Relaxed surfaces of PrCaFeMgO6 (P21)

Miller indices refer to the conventional cell with roughly a = 5.3 Å, b = 5.4 Å, c = 7.6 Å, beta = 90.1°. A slab's termination, or an adsorbate's site, needn't be the most stable one. Unless it was free, the lattice is the bulk crystal's, which may come from another functional.

A (001) slab (4 Ca, 4 Fe, 4 Mg, 24 O and 4 Pr atoms), relaxed in r2SCAN with the first 17 atoms held:
40
Lattice="5.395 0 0 0 5.4076 0 0 0 29.2868" pbc="T T F"
Pr 1.285 0.174 11.709
Pr 4.047 2.878 11.701
O 1.659 2.668 11.779
O 5.269 1.565 13.326
O 0.171 4.151 13.312
Mg 4.005 0.004 13.674
Fe 1.305 2.707 13.669
O 2.39 1.237 13.891
O 2.75 3.815 13.877
O 0.89 2.805 15.396
Ca 3.947 2.505 15.511
Ca 1.353 5.209 15.515
O 4.41 0.101 15.63
O 2.551 1.111 17.149
O 2.91 3.94 17.135
Fe 3.995 0.003 17.357
Mg 1.296 2.708 17.352
O 0.981 2.899 7.711
O 4.322 0.086 7.951
Ca 4.207 2.541 8.081
Ca 1.251 5.116 8.078
O 2.541 1.063 9.558
O 2.963 3.907 9.55
Mg 1.35 2.679 9.657
Fe 3.998 5.402 9.709
O 5.133 1.462 10.03
O 0.076 4.289 10.033
O 3.685 5.371 11.633
O 5.133 1.456 17.736
O 0.037 4.278 17.713
O 3.658 5.385 19.246
O 1.599 2.8 19.324
Pr 1.261 0.113 19.402
Pr 4.034 2.837 19.381
O 0.018 1.522 20.956
O 5.393 4.058 20.97
Fe 1.358 2.804 21.065
Mg 3.982 0.096 21.277
O 2.553 1.545 21.298
O 2.497 4.095 21.348

A (100) slab (4 Ca, 4 Fe, 4 Mg, 24 O and 4 Pr atoms), relaxed in r2SCAN:
40
Lattice="5.4076 0 0 0 7.6158 0 0 0 26.1649" pbc="T T F"
O 3.509 1.964 8.114
O 3.873 5.578 8.071
O 0.244 7.488 8.678
Mg 5.361 1.89 8.965
Fe 5.358 5.67 9.019
O 0.261 3.854 9.057
Ca 2.645 3.88 9.099
Pr 2.853 7.478 9.153
O 1.469 5.806 10.165
O 1.528 1.642 10.285
O 4.111 1.565 10.515
O 4.257 5.936 10.626
O 2.869 3.657 11.358
Ca 5.308 3.86 11.631
Fe 2.666 1.939 11.717
Pr 0.161 7.587 11.699
Mg 2.696 5.599 11.801
O 2.615 0.044 12.04
O 1.209 2.19 12.754
O 1.085 5.479 12.999
O 3.789 2.071 13.165
O 3.912 5.359 13.41
O 5.319 7.505 14.124
Mg 5.4 1.95 14.363
Fe 5.37 5.61 14.448
Ca 2.604 3.689 14.534
Pr 2.865 7.577 14.466
O 0.165 3.892 14.806
O 1.554 1.614 15.538
O 1.408 5.984 15.648
O 4.232 5.907 15.88
O 4.173 1.743 15.999
Pr 0.15 0.071 17.013
Fe 2.654 1.88 17.146
O 2.965 3.695 17.107
Ca 5.349 3.669 17.065
Mg 2.657 5.659 17.199
O 2.947 0.061 17.485
O 1.17 1.972 18.093
O 0.805 5.585 18.051

A (11-2) slab (8 Ca, 8 Fe, 8 Mg, 48 O and 8 Pr atoms), relaxed in r2SCAN with the first 32 atoms held:
80
Lattice="7.6386 0 0 0.04 10.7707 0 0 0 26.1884" pbc="T T F"
O 6.821 8.777 11.338
Ca 6.58 0.565 11.606
Ca 2.687 0.62 11.655
O 6.783 3.734 11.679
Fe 0.99 8.811 11.687
Mg 4.808 8.816 11.685
O 2.768 3.028 11.753
Fe 0.964 3.345 11.775
Mg 4.785 3.341 11.778
Pr 2.985 6.177 11.835
Pr 6.85 6.151 11.798
O 2.813 8.712 12.092
O 1.185 4.886 12.812
O 0.754 10.235 12.816
O 5.015 7.186 12.943
O 5.141 1.804 13.007
O 0.712 7.632 13.181
O 0.741 2.381 13.254
O 5.021 9.982 13.343
O 4.518 4.611 13.356
O 2.971 0.707 14.039
Ca 2.769 3.265 14.307
Mg 0.958 0.746 14.385
Fe 4.778 0.741 14.387
Ca 6.516 3.321 14.355
O 2.973 6.435 14.38
O 6.597 5.729 14.453
Mg 0.975 6.042 14.479
Fe 4.792 6.046 14.476
Pr 3.039 8.851 14.498
Pr 6.813 8.877 14.536
O 6.602 0.642 14.792
O 4.874 4.497 8.044
O 0.972 2.614 8.067
O 0.908 8.11 8.087
O 4.687 9.883 8.132
O 2.983 6.121 8.729
Mg 0.943 0.853 9.002
O 3.003 0.908 8.965
Fe 4.777 5.96 9.043
Mg 1.02 6.275 9.003
Ca 2.938 8.682 9.041
Ca 6.559 8.785 9.033
O 6.582 0.434 9.092
Pr 2.939 3.404 9.071
Pr 6.806 3.479 9.142
Fe 4.745 0.491 9.159
O 6.67 6.033 9.162
O 4.942 2.196 9.969
O 4.701 7.586 10.019
O 1.174 4.553 10.238
O 1.315 9.892 10.26
O 0.709 1.906 10.721
O 4.598 4.953 10.673
O 1.179 7.317 10.657
O 4.596 10.465 10.679
O 4.545 2.17 15.462
O 5.002 7.559 15.488
O 1.195 9.911 15.514
O 1.304 4.467 15.573
O 4.562 10.293 15.92
O 4.574 5.045 15.994
O 1.073 1.88 16.177
O 0.789 7.285 16.17
O 6.796 3.419 16.9
Ca 6.698 5.879 16.933
Fe 1.021 3.579 17.017
Mg 4.747 3.271 17.148
Ca 2.708 6.093 17.061
O 6.752 9.038 17.138
Pr 2.909 0.74 17.205
Pr 6.708 0.731 17.168
Mg 4.819 8.502 17.204
Fe 0.993 8.894 17.165
O 2.803 8.572 17.27
O 2.721 3.276 17.472
O 0.881 4.946 18.043
O 4.82 6.631 18.042
O 4.84 1.54 18.162
O 1.063 10.356 18.185

A (112) slab (8 Ca, 8 Fe, 8 Mg, 48 O and 8 Pr atoms), relaxed in r2SCAN with the first 32 atoms held:
80
Lattice="7.6386 0 0 0.0045 10.8022 0 0 0 26.0913" pbc="T T F"
O 2.795 10.079 11.348
O 2.818 4.338 11.645
Ca 2.796 7.524 11.577
Ca 6.542 7.475 11.632
Fe 0.994 4.743 11.745
Mg 4.813 4.745 11.75
O 6.826 5.091 11.712
Fe 0.991 10.055 11.665
Mg 4.812 10.052 11.661
Pr 3.044 1.931 11.777
Pr 6.818 1.893 11.803
O 6.81 10.15 12.054
O 1.209 0.783 12.809
O 1.357 6.119 12.812
O 5.025 3.083 12.911
O 4.544 8.471 12.926
O 0.759 3.609 13.165
O 1.212 9.014 13.203
O 4.545 0.543 13.255
O 4.595 5.871 13.389
O 6.623 7.37 14.04
O 6.646 1.629 14.338
Ca 2.732 4.767 14.325
Ca 6.624 4.816 14.27
Mg 1.002 2.036 14.443
Fe 4.822 2.034 14.438
O 3.015 2.383 14.405
Mg 1.002 7.344 14.353
Fe 4.819 7.347 14.357
Pr 3.012 9.987 14.496
Pr 6.876 10.025 14.47
O 2.999 7.442 14.746
O 4.7 0.472 8.008
O 1.057 3.927 7.972
O 4.741 5.823 8.09
O 0.934 9.448 8.149
O 6.637 2.021 8.752
Mg 0.983 2.156 8.925
O 3.034 7.596 8.927
Fe 4.84 1.888 9.007
O 6.631 7.157 9.031
Mg 0.963 7.619 9.048
Ca 3.023 10.131 9.032
Ca 6.579 10.333 8.992
Pr 2.904 4.621 9.095
Pr 6.847 4.691 9.059
Fe 4.797 7.235 9.13
O 2.97 2.066 9.187
O 4.999 8.897 9.932
O 4.953 3.539 10.015
O 0.748 0.404 10.225
O 1.195 5.864 10.193
O 4.985 0.886 10.645
O 0.74 3.277 10.624
O 4.596 6.393 10.638
O 0.774 8.59 10.718
O 1.172 0.401 15.464
O 5.198 3.386 15.488
O 0.763 5.713 15.48
O 5.027 8.838 15.48
O 4.619 0.856 15.861
O 5.028 6.244 15.927
O 0.833 8.572 16.067
O 0.86 3.185 16.222
Ca 2.77 1.991 16.912
O 2.803 4.737 16.895
Ca 6.755 1.865 16.992
Mg 4.843 4.496 17.019
Fe 0.941 4.845 16.975
Pr 3.004 7.364 17.125
O 2.841 9.85 17.121
Fe 1.018 10.24 17.12
O 6.796 10.233 17.145
Pr 6.718 7.36 17.175
Mg 4.839 9.908 17.25
O 6.845 4.787 17.401
O 4.767 2.691 17.934
O 1.105 0.86 18.07
O 1.105 6.265 18.052
O 4.87 8.136 18.206

A (010) slab (4 Ca, 4 Fe, 4 Mg, 24 O and 4 Pr atoms), relaxed in r2SCAN with the first 16 atoms held:
40
Lattice="5.395 0 0 0.0315 7.6158 0 0 0 26.1647" pbc="T T F"
Ca 4.01 3.81 11.542
Mg 1.359 1.969 11.744
Fe 1.368 5.652 11.744
O 1.722 7.542 11.705
O 0.953 3.925 11.842
Pr 4.078 0.004 11.915
O 2.813 5.444 12.851
O 2.973 2.186 12.977
O 0.234 6.008 13.188
O 0.095 1.621 13.305
Ca 1.416 3.806 14.246
O 3.704 0.074 14.408
Fe 4.058 1.964 14.447
Mg 4.068 5.647 14.448
O 4.473 3.691 14.546
Pr 1.348 7.612 14.618
O 0.128 1.815 8.045
O 0.534 5.74 8.072
O 3.634 0.071 8.895
Fe 4.073 1.919 9.04
O 4.143 3.741 9.048
Mg 4.077 5.721 9.004
Ca 1.123 3.722 9.112
Pr 1.263 0.106 9.245
O 2.486 2.098 10.048
O 2.428 5.461 10.271
O 5.161 1.665 10.631
O 5.315 5.971 10.575
O 2.616 2.121 15.608
O 2.455 5.497 15.555
O 5.189 1.62 15.895
O 5.245 5.914 16.107
Ca 4.023 3.941 16.927
Pr 3.86 7.547 17.09
Mg 1.369 2.051 17.194
Fe 1.402 5.624 17.169
O 1.452 7.585 17.184
O 0.869 3.93 17.456
O 3.237 2.069 18.061
O 2.874 5.597 18.128

A (11-1) slab (8 Ca, 8 Fe, 8 Mg, 48 O and 8 Pr atoms), relaxed in r2SCAN with the first 27 atoms held:
80
Lattice="7.6386 0 0 -3.7882 8.5098 0 0 0 28.9772" pbc="T T F"
O 1.193 5.322 12.097
O 1.353 7.886 12.602
Pr -0.789 3.883 12.834
Pr 2.985 3.896 12.878
O -3.048 8.356 13.018
O -0.817 6.519 13.232
O 1.185 2.362 13.395
Mg -2.83 6.446 13.572
Fe 0.99 6.441 13.573
O 4.518 1.929 13.823
O 2.813 6.219 13.926
O 5.015 4.501 14.248
Ca 2.769 0.35 14.298
Ca 6.516 0.387 14.361
O 0.712 4.849 14.616
O 0.754 7.433 15.095
O -1.042 2.64 15.219
Mg 0.975 2.929 15.342
Fe 4.792 2.934 15.34
O 2.973 3.333 15.373
O -2.618 7.026 15.515
O 1.33 1.081 16.02
Pr -0.825 5.6 16.296
Pr 3.039 5.587 16.252
O 4.569 1.55 16.436
O 3.011 8.223 16.65
O 5.013 4.066 16.813
O 0.965 2.022 7.896
O 0.949 3.343 8.154
O 2.68 8.267 8.232
O -0.788 8.417 8.382
Mg -2.884 7.968 8.518
Fe 0.964 8.061 8.652
O 4.873 3.514 8.767
O -2.683 6.204 9.264
Pr -0.928 2.197 9.543
Pr 3.016 2.205 9.491
O 0.886 6.589 9.58
O 4.879 0.814 9.999
O 2.961 4.659 10.081
Fe 4.77 4.693 10.13
Mg 0.979 4.739 10.162
O 0.679 0.254 10.349
O -0.998 4.529 10.453
O 1.126 2.801 10.848
Ca 2.882 7.024 10.937
Ca -1.118 7.065 10.916
O 4.624 3.134 11.303
O 4.628 5.714 11.737
O 2.751 0.947 11.764
Fe 0.954 1.225 11.925
Mg 4.774 1.22 11.959
O 6.782 1.598 11.98
Fe -2.848 8.149 17.004
Mg 1.01 8.108 17.011
O 0.709 3.548 17.302
O -1.006 7.951 17.387
O 1.183 6.193 17.544
Ca 6.647 2.04 17.589
Ca 2.638 2.076 17.724
O 4.544 6.557 18.087
O 0.724 0.66 18.509
O 2.791 4.284 18.651
Mg 4.799 4.603 18.736
Fe 0.989 4.659 18.774
O -0.839 5.011 18.836
O 1.258 8.391 19.05
O 5.342 2.803 19.423
Pr -0.854 7.271 19.653
Pr 3.198 7.081 19.987
Fe 4.964 1.258 20.178
O 3.184 1.408 20.284
O 0.81 3.075 20.322
O 1.157 5.709 20.37
Mg 0.884 1.19 20.459
O 4.552 5.124 20.696
Ca 2.841 3.708 20.852
Ca -1.056 3.986 20.914
O 6.464 0.938 21.013
O -2.541 7.908 21.007
